Relaxed structures from a DFT study of interstitial H in amorphous In-Ga-Zn oxide (In:Ga:Zn = 2:1:2)

They can include metastable forms and reference structures, such as a clean host or a free molecule. Learned potentials proposed many of the starting structures, and made any amorphous part.

A periodic cell (Ga14HIn28O91Zn28, charge +1), relaxed in r2SCAN:
162
Lattice="12.7228 0 0 0 12.7228 0 0 0 12.7228" pbc="T T T"
Zn 5.849 5.666 0.018
O 4.96 9.223 0.17
Zn 8.949 0.873 0.295
Zn 1.007 6.763 0.33
Ga 4.763 11.228 0.305
O 5.249 0.63 0.405
In 8.043 3.688 0.362
O 3.292 3.942 0.448
Ga 1.938 12.656 0.405
O 12.536 2.607 0.537
In 8.505 7.003 0.587
O 7.77 9.13 0.573
Ga 1.617 2.92 0.669
Zn 1.43 9.671 0.693
O 2.968 11.156 0.73
O 6.029 3.938 0.849
O 7.964 12.024 0.882
O 12.448 8.128 1.129
Ga 11.413 12.305 1.124
O 2.569 1.425 1.288
O 9.163 5.125 1.273
O 10.558 10.601 1.325
In 4.614 2.463 1.357
O 0.484 12.129 1.437
O 6.428 6.77 1.514
Ga 8.678 10.495 1.471
O 7.882 1.997 1.738
O 2.383 6.821 1.704
O 10.444 0.845 2.046
In 5.899 8.817 2.012
In 6.525 0.231 2.144
Zn 3.073 5.099 2.051
O 5.443 11.037 2.072
Zn 11.68 2.443 2.226
O 1.538 3.901 2.358
O 9.637 7.614 2.381
Ga 11.489 7.831 2.65
O 1.758 9.593 2.699
Zn 3.566 10.761 2.902
Zn 1.164 0.036 3.143
Ga 2.581 7.966 3.088
O 5.1 1.592 3.221
In 9.83 5.403 3.184
O 8.67 10.29 3.313
O 11.747 6.207 3.435
O 4.22 8.783 3.424
In 9.015 1.861 3.516
O 10.522 3.435 3.469
O 4.336 5.009 3.458
In 6.225 5.907 3.493
O 0.239 1.71 3.684
O 6.796 8.06 3.794
Zn 10.569 10.814 3.77
O 7.534 0.334 3.989
Ga 1.32 3.196 3.998
Zn 8.69 8.332 3.954
O 11.66 9.111 3.97
O 12.22 11.822 3.991
O 2.786 12.139 4.012
Zn 0.633 10.233 4.134
O 8.039 5.311 4.238
Zn 3.599 1.142 4.509
O 2.067 7.113 4.69
Zn 0.195 6.143 4.932
Zn 6.255 1.653 4.966
Zn 3.449 5.613 5.076
In 7.834 11.316 5.072
O 10.108 1.454 5.247
O 2.553 2.614 5.223
O 0.362 4.25 5.213
O 5.874 10.638 5.165
In 11.985 0.702 5.313
Zn 11.21 3.444 5.396
In 5.492 8.556 5.373
O 7.716 2.731 5.503
O 5.259 6.41 5.51
O 9.432 7.711 5.588
O 9.796 10.713 5.647
O 4.91 0.754 6.032
Zn 8.307 4.53 6.022
In 11.114 8.84 6.033
O 0.774 10.03 6.067
In 4.314 11.368 6.312
O 12.561 7.33 6.452
In 1.837 8.313 6.479
O 10.153 4.507 6.573
O 3.801 9.142 6.64
Zn 8.803 1.654 6.712
O 12.332 2.259 6.924
O 2.752 5.201 6.87
O 8.052 12.497 6.894
In 1.424 3.446 7.006
Zn 8.267 7.351 7.006
O 11.798 12.37 7.061
O 6.671 8.533 7.227
In 5.529 5.343 7.264
O 2.824 12.331 7.293
O 7.569 5.622 7.597
In 0.963 11.553 7.581
O 5.18 3.4 7.737
In 9.935 11.451 7.652
In 4.158 1.442 7.917
O 10.741 9.538 7.941
O 5.334 11.029 8.236
O 9.874 1.93 8.321
Zn 12.601 6.667 8.267
Ga 6.883 12.077 8.302
In 10.743 3.905 8.449
O 0.07 4.75 8.383
Ga 11.689 1.154 8.473
Ga 2.855 6.04 8.52
O 1.746 7.54 8.478
In 4.919 8.756 8.549
O 2.438 2.466 8.584
O 4.6 6.621 8.641
O 6.197 0.961 8.87
O 8.973 7.662 9.031
Zn 7.669 9.139 8.951
O 8.2 10.977 9.041
O 0.602 0.438 9.081
Zn 6.444 3.004 9.094
O 0.528 10.397 9.198
O 10.716 12.405 9.423
O 8.129 3.669 9.513
Ga 10.453 8.725 9.531
In 8.283 5.733 9.784
O 3.758 0.47 9.939
O 11.979 7.662 9.912
Zn 4.055 11.283 9.868
O 11.839 2.629 9.98
O 2.447 5.123 10.012
O 10.348 5.289 9.971
O 3.475 9.421 10.002
Ga 2.014 1.217 10.071
Zn 8.937 2.039 10.168
O 6.317 8.53 10.16
In 1.324 8.875 10.233
In 0.629 4.103 10.347
H 4.981 6.389 10.562
Zn 9.25 11.78 10.643
In 12.413 11.765 10.631
O 5.42 2.858 10.824
O 10.165 10.003 10.855
O 8.021 0.525 11.029
In 5.845 0.762 11.055
In 3.754 3.978 11.099
Ga 11.286 6.314 11.141
O 1.924 2.731 11.319
O 5.531 11.343 11.334
O 1.416 0.031 11.431
O 4.557 6.247 11.433
Zn 3.89 8.188 11.685
Zn 6.566 9.563 11.704
Zn 11.381 2.06 11.824
O 0.057 5.535 11.838
O 7.616 5.718 11.772
O 0.209 10.13 11.915
O 2.001 8.148 12.049
O 11.06 0.046 12.086
O 9.477 2.551 12.055
O 10.182 7.426 12.071
In 11.172 9.226 12.539

A periodic cell (Ga14HIn28O91Zn28, charge +1), relaxed in HSE06:
162
Lattice="12.7228 0 0 0 12.7228 0 0 0 12.7228" pbc="T T T"
Zn 5.885 5.671 0.003
O 4.949 9.223 0.18
Zn 8.94 0.875 0.308
Zn 0.986 6.782 0.33
Ga 4.756 11.231 0.318
O 5.264 0.634 0.408
In 8.055 3.678 0.396
Ga 1.93 12.655 0.396
O 12.539 2.626 0.542
O 3.297 3.926 0.463
In 8.511 7.014 0.579
O 7.76 9.132 0.59
Ga 1.62 2.913 0.683
Zn 1.415 9.677 0.691
O 2.96 11.161 0.721
O 6.037 3.907 0.78
O 7.957 12.027 0.905
O 12.425 8.143 1.134
Ga 11.401 12.298 1.1
O 2.572 1.418 1.268
In 4.625 2.453 1.342
O 9.149 5.138 1.269
O 10.542 10.6 1.294
O 0.468 12.14 1.42
O 6.432 6.771 1.521
Ga 8.672 10.496 1.481
O 2.357 6.819 1.717
O 7.885 2.001 1.764
O 10.439 0.838 2.03
In 5.882 8.81 2.011
Zn 3.068 5.102 2.057
O 5.437 11.039 2.074
In 6.522 0.23 2.152
Zn 11.668 2.431 2.225
O 1.554 3.884 2.371
O 9.628 7.613 2.379
Ga 11.473 7.84 2.654
O 1.746 9.589 2.703
Zn 3.548 10.765 2.897
Zn 1.138 0.044 3.127
Ga 2.577 7.971 3.088
O 5.104 1.6 3.208
In 9.822 5.402 3.169
O 8.677 10.299 3.321
O 4.213 8.786 3.419
In 9.011 1.859 3.53
O 10.5 3.439 3.46
O 4.347 5.056 3.456
In 6.228 5.933 3.504
O 11.719 6.221 3.451
O 0.221 1.716 3.695
O 6.774 8.072 3.796
Zn 10.57 10.815 3.797
Zn 8.673 8.333 3.944
O 7.533 0.326 3.988
Ga 1.315 3.187 4.006
O 11.649 9.108 3.99
O 12.219 11.825 4.002
O 2.764 12.158 3.975
O 8.038 5.32 4.223
Zn 0.629 10.234 4.152
Zn 3.602 1.126 4.51
O 2.071 7.13 4.699
Zn 0.198 6.149 4.929
Zn 6.258 1.651 4.969
Zn 3.462 5.642 5.087
In 7.837 11.326 5.079
O 10.126 1.45 5.235
O 2.538 2.596 5.224
O 0.368 4.253 5.212
O 5.892 10.631 5.202
In 11.992 0.7 5.32
Zn 11.215 3.447 5.381
In 5.494 8.558 5.386
O 7.739 2.719 5.483
O 5.274 6.414 5.532
O 9.395 7.713 5.591
O 9.78 10.705 5.66
O 4.911 0.747 6.037
Zn 8.318 4.526 6.007
In 11.075 8.804 6.031
O 0.844 10.049 6.072
O 12.561 7.35 6.446
In 4.349 11.357 6.357
In 1.846 8.321 6.483
O 10.161 4.489 6.576
Zn 8.829 1.651 6.71
O 3.818 9.129 6.654
O 12.341 2.257 6.925
O 2.749 5.192 6.87
O 8.069 12.5 6.898
In 1.436 3.435 6.998
Zn 8.247 7.345 7.024
O 11.817 12.367 7.056
O 6.656 8.522 7.24
In 5.537 5.34 7.276
O 2.843 12.31 7.295
O 7.571 5.604 7.597
In 9.957 11.441 7.648
In 0.979 11.557 7.584
O 5.192 3.395 7.706
In 4.166 1.436 7.919
O 10.751 9.528 7.927
O 9.889 1.95 8.333
Zn 12.613 6.669 8.256
O 5.365 11.021 8.25
Ga 6.906 12.082 8.307
In 10.786 3.902 8.435
O 0.09 4.75 8.386
Ga 11.697 1.156 8.473
Ga 2.853 6.026 8.516
O 1.756 7.535 8.469
O 2.446 2.449 8.56
O 4.598 6.602 8.647
In 4.918 8.732 8.557
O 6.196 0.949 8.877
O 8.967 7.662 9.032
Zn 7.661 9.144 8.955
O 8.223 10.978 9.026
O 0.607 0.44 9.078
Zn 6.407 3.002 9.111
O 0.554 10.409 9.202
O 10.735 12.396 9.405
Ga 10.45 8.723 9.519
O 8.079 3.675 9.559
In 8.298 5.722 9.781
O 3.755 0.461 9.927
O 10.354 5.287 9.943
O 11.973 7.662 9.896
Zn 4.077 11.274 9.866
O 11.854 2.64 9.983
O 2.458 5.105 10.007
O 3.476 9.408 9.994
Ga 2.023 1.219 10.062
Zn 8.926 2.062 10.182
O 6.305 8.556 10.16
In 1.331 8.879 10.222
In 0.636 4.109 10.35
H 4.944 6.371 10.56
Zn 9.268 11.791 10.628
In 12.429 11.771 10.623
O 5.361 2.827 10.809
O 10.154 9.986 10.844
O 8.019 0.528 11.031
In 5.843 0.757 11.057
In 3.739 3.975 11.123
Ga 11.282 6.316 11.119
O 1.922 2.736 11.312
O 1.415 0.04 11.423
O 4.551 6.238 11.442
O 5.52 11.351 11.353
Zn 3.88 8.183 11.689
Zn 6.551 9.564 11.718
Zn 11.383 2.068 11.83
O 0.052 5.543 11.816
O 7.634 5.773 11.757
O 0.195 10.134 11.905
O 1.985 8.156 12.037
O 11.065 0.047 12.065
O 9.472 2.555 12.073
O 10.199 7.421 12.076
In 11.168 9.229 12.523

A periodic cell (Ga14HIn28O91Zn28, charge -1), relaxed in r2SCAN:
162
Lattice="12.7228 0 0 0 12.7228 0 0 0 12.7228" pbc="T T T"
Zn 6.126 5.454 0.057
O 4.96 8.847 0.11
Ga 4.713 10.719 0.098
Zn 8.956 0.785 0.214
Zn 0.88 6.774 0.274
Ga 1.957 12.477 0.378
O 5.451 1.091 0.48
O 12.553 2.481 0.562
In 8.098 3.557 0.564
O 3.335 3.696 0.601
In 8.601 7.02 0.646
O 7.785 9.052 0.644
Ga 1.647 2.729 0.725
O 2.965 10.948 0.689
Zn 1.317 9.661 0.752
O 7.988 11.982 0.866
O 12.475 8.164 1.143
Ga 11.444 12.239 1.148
O 9.277 5.11 1.179
O 10.556 10.544 1.314
O 0.501 11.88 1.417
O 2.398 1.176 1.461
O 2.48 6.849 1.548
O 6.546 6.754 1.501
Ga 8.676 10.45 1.454
In 4.804 2.666 1.679
O 6.232 4.16 1.707
O 7.975 1.888 1.77
O 5.428 10.928 1.862
Zn 2.955 5.056 2.006
In 6.012 8.756 2.022
In 6.476 0.146 2.056
O 10.517 0.736 2.149
Zn 11.687 2.381 2.244
O 1.434 3.865 2.338
O 9.687 7.568 2.434
Ga 11.521 7.839 2.668
O 1.765 9.528 2.739
Zn 3.602 10.713 2.831
Zn 1.251 0.079 3.027
In 9.87 5.367 3.147
Ga 2.614 7.917 3.059
O 5.08 1.476 3.341
In 6.207 5.661 3.334
O 4.255 8.728 3.332
O 8.686 10.255 3.301
O 11.808 6.176 3.369
In 9.042 1.749 3.548
O 10.512 3.389 3.452
O 4.181 4.924 3.45
O 0.264 1.675 3.703
O 6.832 8.009 3.802
Zn 10.582 10.83 3.755
O 7.505 0.262 3.923
Ga 1.305 3.187 4.002
Zn 8.701 8.288 3.98
O 11.684 9.127 3.961
O 12.266 11.812 3.977
O 2.819 12.046 4.007
O 8.078 5.33 4.202
Zn 0.684 10.258 4.152
Zn 3.544 1.095 4.574
O 2.051 7.071 4.629
Zn 0.176 6.117 4.921
Zn 6.278 1.581 4.977
In 7.797 11.266 5.042
Zn 3.42 5.547 5.093
O 5.816 10.631 5.05
O 2.532 2.615 5.235
O 0.309 4.222 5.199
In 12.037 0.657 5.321
O 10.15 1.431 5.279
In 5.478 8.509 5.296
O 7.737 2.709 5.449
Zn 11.17 3.38 5.41
O 5.249 6.338 5.405
O 9.499 7.731 5.604
O 9.791 10.764 5.613
Zn 8.302 4.547 5.969
In 11.171 8.894 6.028
O 4.896 0.773 6.071
O 0.696 9.973 6.095
In 4.246 11.385 6.214
O 12.553 7.302 6.425
In 1.825 8.268 6.449
O 3.759 9.144 6.483
O 10.13 4.477 6.571
Zn 8.803 1.686 6.719
O 8.006 12.552 6.806
O 12.301 2.245 6.933
O 2.632 5.235 6.859
In 1.351 3.472 7.003
Zn 8.267 7.418 6.977
O 6.634 8.554 7.137
O 2.704 12.386 7.114
O 11.803 12.36 7.08
In 5.549 5.41 7.228
O 7.586 5.665 7.552
In 0.958 11.501 7.637
In 9.906 11.507 7.614
O 5.179 3.457 7.67
In 4.124 1.537 7.903
O 10.659 9.574 7.896
O 5.307 11.131 8.087
Ga 6.836 12.17 8.227
O 9.826 1.963 8.35
Zn 12.586 6.683 8.258
O 12.716 4.763 8.398
Ga 11.664 1.169 8.487
In 10.673 3.931 8.482
Ga 2.843 6.041 8.529
O 4.544 6.702 8.497
O 1.709 7.533 8.466
In 4.789 8.834 8.45
O 2.351 2.537 8.578
Zn 7.603 9.249 8.847
O 6.199 1.027 8.884
O 8.184 11.072 8.941
O 8.901 7.753 8.993
O 0.575 0.437 9.112
Zn 6.391 3.058 9.098
O 0.315 10.348 9.183
O 10.673 12.44 9.427
O 8.08 3.757 9.523
Ga 10.418 8.766 9.488
O 3.215 9.732 9.511
Zn 4.032 11.412 9.742
O 3.704 0.586 9.805
In 8.206 5.835 9.757
O 11.905 7.66 9.864
O 11.833 2.636 9.98
O 2.435 5.152 10.037
O 10.243 5.312 9.992
O 6.149 8.948 9.98
Ga 1.986 1.25 10.072
Zn 8.862 2.113 10.225
In 1.398 8.951 10.192
In 0.653 4.084 10.321
Zn 9.154 11.774 10.585
In 12.371 11.769 10.627
O 5.31 2.871 10.739
O 10.116 10.017 10.831
O 7.978 0.543 11.034
In 5.773 0.843 11.12
Ga 11.269 6.319 11.089
In 3.747 4.05 11.231
O 5.226 11.545 11.329
O 1.912 2.728 11.369
O 1.455 12.705 11.414
O 7.459 6.629 11.561
Zn 6.514 8.352 11.672
Zn 11.408 2.025 11.823
O 0.011 5.501 11.808
O 4.523 5.865 11.9
O 0.213 10.113 11.876
H 7.052 4.147 11.95
O 1.948 8.116 11.996
O 11.082 0.005 12.121
O 9.539 2.481 12.085
O 10.274 7.415 12.135
Zn 3.647 7.413 12.451
In 11.173 9.244 12.488

A periodic cell (Ga14HIn28O91Zn28, charge -1), relaxed in HSE06:
162
Lattice="12.7228 0 0 0 12.7228 0 0 0 12.7228" pbc="T T T"
Zn 6.125 5.466 0.066
O 4.956 8.847 0.12
Ga 4.699 10.715 0.11
Zn 8.944 0.804 0.247
Zn 0.861 6.782 0.27
Ga 1.928 12.455 0.356
O 5.474 1.093 0.498
O 12.555 2.513 0.555
In 8.113 3.572 0.571
O 3.351 3.654 0.621
In 8.601 7.033 0.639
Ga 1.65 2.715 0.735
O 7.774 9.057 0.657
O 2.947 10.94 0.677
Zn 1.292 9.657 0.752
O 7.979 11.991 0.896
O 12.449 8.168 1.138
Ga 11.422 12.224 1.114
O 9.27 5.13 1.177
O 10.534 10.538 1.271
O 2.352 1.143 1.443
O 0.471 11.859 1.392
O 6.558 6.77 1.505
Ga 8.667 10.453 1.461
O 2.463 6.842 1.555
In 4.86 2.675 1.676
O 6.245 4.182 1.724
O 7.965 1.916 1.785
O 5.412 10.927 1.868
Zn 2.97 5.045 2.002
In 5.997 8.757 2.027
In 6.465 0.136 2.07
O 10.496 0.738 2.097
Zn 11.668 2.376 2.227
O 1.456 3.852 2.343
O 9.676 7.571 2.429
Ga 11.505 7.849 2.667
O 1.75 9.513 2.74
Zn 3.572 10.712 2.828
Zn 1.224 0.092 2.989
In 9.865 5.371 3.133
Ga 2.612 7.914 3.058
O 5.079 1.488 3.341
In 6.22 5.683 3.333
O 4.246 8.732 3.333
O 8.685 10.265 3.306
O 10.492 3.397 3.437
O 4.199 5.004 3.447
O 11.782 6.195 3.383
In 9.03 1.762 3.549
O 0.236 1.681 3.697
O 6.81 8.018 3.806
Zn 10.572 10.827 3.781
O 7.502 0.265 3.921
Ga 1.296 3.175 3.999
Zn 8.686 8.288 3.974
O 11.668 9.127 3.97
O 12.248 11.819 3.971
O 2.778 12.059 3.968
O 8.084 5.345 4.193
Zn 0.675 10.269 4.153
Zn 3.539 1.063 4.579
O 2.053 7.089 4.64
Zn 0.185 6.12 4.916
Zn 6.273 1.588 4.98
In 7.798 11.286 5.047
Zn 3.437 5.587 5.104
O 5.836 10.626 5.092
O 2.513 2.59 5.224
O 0.319 4.223 5.192
In 12.03 0.659 5.31
O 10.155 1.435 5.255
In 5.481 8.508 5.313
O 7.746 2.708 5.441
Zn 11.177 3.387 5.391
O 5.267 6.343 5.442
O 9.473 7.748 5.612
O 9.767 10.763 5.625
Zn 8.314 4.549 5.959
In 11.159 8.865 6.024
O 4.894 0.769 6.084
O 0.714 9.97 6.09
In 4.289 11.369 6.272
O 12.558 7.308 6.423
In 1.829 8.278 6.454
O 3.772 9.127 6.505
O 10.139 4.463 6.57
Zn 8.826 1.69 6.714
O 8.019 12.563 6.812
O 12.306 2.244 6.922
O 2.637 5.219 6.859
In 1.363 3.457 6.988
Zn 8.253 7.419 6.994
O 2.715 12.34 7.1
O 11.812 12.363 7.059
In 5.561 5.405 7.247
O 6.616 8.544 7.157
O 7.589 5.655 7.557
In 0.957 11.503 7.616
In 9.925 11.495 7.609
O 5.184 3.461 7.684
In 4.139 1.541 7.908
O 10.681 9.569 7.882
O 5.347 11.133 8.111
Ga 6.863 12.189 8.239
Zn 12.602 6.682 8.253
O 9.842 1.988 8.357
O 0.016 4.76 8.402
Ga 11.673 1.174 8.479
O 2.358 2.514 8.545
In 10.718 3.932 8.464
Ga 2.841 6.02 8.525
O 4.543 6.676 8.511
O 1.726 7.527 8.459
In 4.79 8.794 8.47
O 6.209 1.026 8.91
Zn 7.587 9.266 8.856
O 8.206 11.079 8.933
O 8.89 7.761 8.995
O 0.578 0.437 9.094
Zn 6.361 3.062 9.14
O 0.36 10.355 9.175
O 10.694 12.434 9.399
Ga 10.415 8.763 9.47
O 3.246 9.715 9.528
O 8.038 3.773 9.57
Zn 4.068 11.404 9.744
O 3.701 0.576 9.778
In 8.219 5.833 9.758
O 11.887 7.651 9.844
O 11.852 2.642 9.977
O 2.45 5.121 10.028
O 10.246 5.307 9.96
O 6.143 8.949 9.992
Ga 1.992 1.247 10.052
Zn 8.864 2.145 10.245
In 1.426 8.959 10.186
In 0.661 4.086 10.328
Zn 9.183 11.793 10.574
In 12.388 11.764 10.604
O 5.284 2.848 10.773
O 10.117 10.007 10.811
O 7.992 0.552 11.048
In 5.796 0.839 11.143
Ga 11.259 6.318 11.067
In 3.739 4.038 11.256
O 1.917 2.725 11.359
O 5.214 11.565 11.358
O 1.451 12.703 11.392
O 7.464 6.624 11.558
Zn 6.515 8.35 11.681
Zn 11.414 2.022 11.821
O 0.002 5.509 11.784
O 4.496 5.844 11.942
O 0.204 10.103 11.854
H 7.056 4.125 11.965
O 1.937 8.104 11.98
O 9.547 2.49 12.105
O 10.274 7.412 12.126
O 11.097 12.719 12.085
Zn 3.636 7.414 12.47
In 11.167 9.242 12.462

A periodic cell (Ga14In28O91Zn28), relaxed in r2SCAN:
161
Lattice="12.7228 0 0 0 12.7228 0 0 0 12.7228" pbc="T T T"
Zn 5.944 5.706 0.044
O 4.96 8.884 0.14
Ga 4.73 10.778 0.116
In 8.117 3.548 0.226
Zn 8.998 0.795 0.268
Zn 0.875 6.775 0.276
Ga 1.982 12.521 0.374
O 5.345 0.852 0.465
O 12.576 2.525 0.542
O 3.33 3.759 0.589
In 8.583 7.036 0.635
O 7.772 9.056 0.646
Ga 1.662 2.781 0.727
Zn 1.323 9.692 0.733
O 2.98 10.986 0.702
O 6.253 4.053 0.931
O 8.002 11.984 0.871
O 9.206 5.095 1.049
O 12.45 8.161 1.128
Ga 11.464 12.228 1.125
O 10.563 10.541 1.3
In 4.855 2.605 1.434
O 0.522 11.916 1.412
O 2.413 1.226 1.45
O 2.495 6.862 1.542
Ga 8.684 10.451 1.452
O 6.515 6.762 1.591
O 7.935 1.953 1.685
O 5.442 10.932 1.893
Zn 3.025 5.077 2.032
In 6.496 0.149 2.062
O 10.491 0.742 2.082
In 5.999 8.798 2.054
Zn 11.689 2.363 2.197
O 1.469 3.918 2.343
O 9.671 7.545 2.424
Ga 11.515 7.834 2.659
O 1.768 9.542 2.726
Zn 3.589 10.742 2.826
Zn 1.267 0.109 3.027
In 9.865 5.347 3.011
Ga 2.623 7.931 3.052
O 5.121 1.609 3.253
O 11.797 6.165 3.341
O 8.684 10.254 3.3
O 10.509 3.399 3.365
O 4.334 4.995 3.415
O 4.258 8.744 3.371
In 9.011 1.816 3.477
In 6.247 5.883 3.498
O 0.247 1.697 3.697
Zn 10.581 10.834 3.725
O 7.517 0.315 3.916
O 6.841 8.052 3.851
O 11.666 9.128 3.947
O 12.254 11.831 3.943
Ga 1.297 3.21 3.984
Zn 8.73 8.301 3.999
O 2.856 12.115 3.985
Zn 0.663 10.268 4.123
O 8.116 5.339 4.154
Zn 3.592 1.175 4.497
O 2.079 7.057 4.618
Zn 6.275 1.667 4.917
Zn 0.166 6.123 4.902
In 7.828 11.324 5.042
Zn 3.483 5.555 5.079
O 5.854 10.68 5.072
O 10.128 1.525 5.247
O 2.552 2.665 5.197
O 0.303 4.225 5.197
In 11.978 0.671 5.284
Zn 11.156 3.425 5.311
O 7.726 2.783 5.418
In 5.494 8.575 5.351
O 5.299 6.366 5.484
O 9.485 7.771 5.645
O 9.82 10.829 5.597
Zn 8.353 4.585 5.937
O 4.911 0.863 6.044
In 11.18 8.919 6.026
O 0.697 9.994 6.068
In 4.28 11.455 6.21
O 12.568 7.328 6.394
In 1.847 8.295 6.415
O 10.186 4.581 6.474
O 3.774 9.189 6.5
Zn 8.77 1.753 6.708
O 2.692 5.221 6.835
O 8.035 12.608 6.813
O 12.233 2.339 7.006
In 1.385 3.481 6.984
Zn 8.312 7.398 7.057
O 2.735 12.402 7.126
O 11.833 12.417 7.062
O 6.657 8.528 7.168
In 5.614 5.441 7.31
In 0.983 11.521 7.61
In 9.926 11.558 7.606
O 7.67 5.589 7.672
In 4.21 1.594 7.923
O 5.267 3.527 7.9
O 10.642 9.613 7.883
O 5.346 11.182 8.085
Zn 12.61 6.736 8.234
Ga 6.868 12.231 8.243
In 10.828 3.973 8.335
O 9.668 2.183 8.383
O 0.077 4.819 8.377
O 1.729 7.562 8.432
Ga 11.724 1.215 8.506
O 2.392 2.532 8.543
Ga 2.849 6.056 8.497
O 4.542 6.732 8.499
In 4.794 8.848 8.475
Zn 7.617 9.303 8.834
O 6.257 1.099 8.921
O 8.211 11.118 8.947
O 8.909 7.781 9.037
O 0.618 0.442 9.103
O 0.308 10.369 9.153
Zn 6.367 3.154 9.409
O 10.67 12.563 9.39
Ga 10.431 8.807 9.481
O 3.218 9.743 9.52
Zn 4.026 11.426 9.716
O 3.752 0.6 9.8
In 8.234 5.866 9.841
O 11.91 7.683 9.841
O 11.867 2.642 9.944
O 10.265 5.293 9.896
O 2.428 5.156 9.99
O 6.19 8.909 9.968
Ga 2.03 1.266 10.062
Zn 8.901 2.13 10.205
In 1.389 8.971 10.172
In 0.661 4.107 10.32
O 7.823 3.864 10.427
Zn 9.178 11.823 10.595
In 12.397 11.789 10.606
O 10.16 10.08 10.809
O 5.251 2.808 10.975
Ga 11.255 6.321 11.035
O 7.996 0.572 11.069
In 5.791 0.766 11.12
In 3.727 4.104 11.223
O 5.267 11.462 11.281
O 1.919 2.748 11.352
O 1.492 12.72 11.402
O 7.388 6.625 11.627
Zn 6.53 8.457 11.697
Zn 11.491 2.002 11.784
O 12.714 5.521 11.786
O 4.426 5.992 11.75
O 0.208 10.146 11.869
O 1.893 8.156 11.999
O 11.124 0.008 12.094
O 9.627 2.448 12.059
O 10.233 7.429 12.061
Zn 3.609 7.517 12.438
In 11.18 9.24 12.463

A periodic cell (Ga14HIn28O91Zn28, charge +1), relaxed in r2SCAN:
162
Lattice="12.7228 0 0 0 12.7228 0 0 0 12.7228" pbc="T T T"
Zn 5.891 5.714 0.011
O 4.915 9.075 0.114
Zn 8.882 0.893 0.3
Ga 4.64 10.962 0.269
In 8.121 3.747 0.391
Zn 0.919 6.763 0.355
Ga 1.923 12.63 0.388
O 5.274 0.852 0.469
O 12.541 2.541 0.526
O 3.348 3.802 0.539
O 7.78 9.149 0.527
In 8.56 7.014 0.578
Ga 1.634 2.852 0.709
O 2.901 11.109 0.759
O 7.955 12.018 0.894
Zn 1.12 9.966 1.003
Ga 11.375 12.289 1.114
O 6.2 4.16 1.159
O 9.324 5.157 1.237
O 12.486 8.195 1.157
O 10.559 10.568 1.261
O 0.448 11.932 1.389
O 2.361 1.299 1.474
In 4.827 2.643 1.499
O 6.538 6.822 1.491
Ga 8.686 10.487 1.459
O 2.349 6.884 1.644
O 7.867 2.016 1.732
O 10.423 0.841 2.01
Zn 3.017 5.142 1.972
In 5.903 8.783 1.996
O 5.397 10.982 2.006
In 6.468 0.188 2.114
Zn 11.649 2.459 2.198
O 1.475 3.946 2.326
O 9.652 7.659 2.371
Ga 11.486 7.88 2.67
O 1.744 9.611 2.827
Zn 1.215 0.149 3.027
Zn 3.585 10.753 2.977
Ga 2.569 7.965 3.079
In 9.859 5.413 3.186
O 5.098 1.588 3.283
O 8.681 10.296 3.302
O 4.304 4.987 3.375
In 6.238 5.817 3.38
O 11.767 6.239 3.41
O 4.217 8.766 3.394
In 8.98 1.856 3.514
O 10.504 3.426 3.46
O 0.21 1.732 3.661
O 6.792 8.038 3.784
Zn 10.557 10.846 3.8
Zn 8.674 8.334 3.946
O 12.205 11.868 3.936
O 7.501 0.31 3.958
Ga 1.296 3.217 3.965
O 11.665 9.155 3.983
O 2.749 12.133 4.029
O 8.048 5.286 4.195
Zn 0.635 10.337 4.216
Zn 3.576 1.132 4.528
O 2.08 7.082 4.667
Zn 0.205 6.133 4.913
Zn 6.249 1.628 4.982
Zn 3.464 5.564 5.038
O 5.851 10.62 5.132
In 7.809 11.312 5.071
O 10.087 1.423 5.229
O 2.524 2.617 5.19
O 0.331 4.243 5.194
In 11.984 0.709 5.292
In 5.487 8.513 5.347
Zn 11.192 3.432 5.38
O 5.273 6.35 5.445
O 7.711 2.718 5.491
O 9.427 7.693 5.571
O 9.767 10.712 5.65
Zn 8.299 4.529 5.994
In 11.102 8.826 6.023
O 4.895 0.748 6.055
O 0.767 10.034 6.111
In 4.327 11.361 6.325
O 12.554 7.323 6.418
In 1.838 8.303 6.436
O 10.14 4.494 6.556
O 3.799 9.151 6.597
Zn 8.798 1.646 6.708
O 2.715 5.157 6.822
O 12.316 2.246 6.912
O 8.026 12.49 6.907
In 1.402 3.425 6.985
Zn 8.262 7.355 6.999
O 11.798 12.363 7.04
In 5.539 5.332 7.238
O 6.669 8.539 7.208
O 2.846 12.306 7.344
O 7.574 5.623 7.58
In 9.927 11.45 7.647
In 0.965 11.572 7.587
O 5.164 3.405 7.767
In 4.158 1.443 7.947
O 10.712 9.525 7.918
Zn 12.601 6.641 8.227
O 9.865 1.917 8.316
O 5.341 11.02 8.254
Ga 6.883 12.09 8.344
In 10.724 3.891 8.436
O 0.055 4.725 8.379
O 1.74 7.525 8.411
Ga 11.684 1.145 8.471
Ga 2.842 6.01 8.458
O 4.546 6.662 8.484
In 4.897 8.753 8.51
O 2.416 2.464 8.582
O 6.177 0.958 8.923
Zn 7.636 9.14 8.946
O 0.6 0.432 9.091
O 8.94 7.672 9.05
O 8.197 10.973 9.073
Zn 6.398 3.021 9.161
O 0.501 10.384 9.181
O 10.721 12.398 9.403
O 8.119 3.658 9.48
Ga 10.455 8.704 9.506
In 8.251 5.718 9.777
O 10.318 5.28 9.938
O 11.969 7.629 9.868
Zn 4.059 11.29 9.865
O 3.75 0.476 9.972
O 11.832 2.609 9.973
O 2.401 5.178 10.012
O 3.474 9.415 10.017
Ga 2.013 1.232 10.084
Zn 8.902 2.037 10.168
O 6.258 8.561 10.162
In 1.365 8.866 10.163
In 0.628 4.067 10.346
In 12.419 11.712 10.62
Zn 9.275 11.801 10.646
O 10.281 10.035 10.808
O 5.441 2.893 10.904
O 8.01 0.514 11.046
H 2.173 6.575 11.016
In 5.805 0.794 11.135
Ga 11.276 6.286 11.097
In 3.804 4.1 11.171
O 1.954 2.746 11.346
O 1.404 0.013 11.425
O 5.484 11.358 11.407
O 2.071 7.428 11.517
Zn 4.139 7.913 11.457
O 4.523 6.041 11.558
Zn 6.593 9.583 11.7
Zn 11.377 2.027 11.813
O 7.695 5.676 11.796
O 0.002 5.484 11.855
O 0.384 9.946 11.884
O 10.215 7.438 12.04
O 9.48 2.538 12.051
O 11.099 12.714 12.052
In 11.214 9.211 12.485
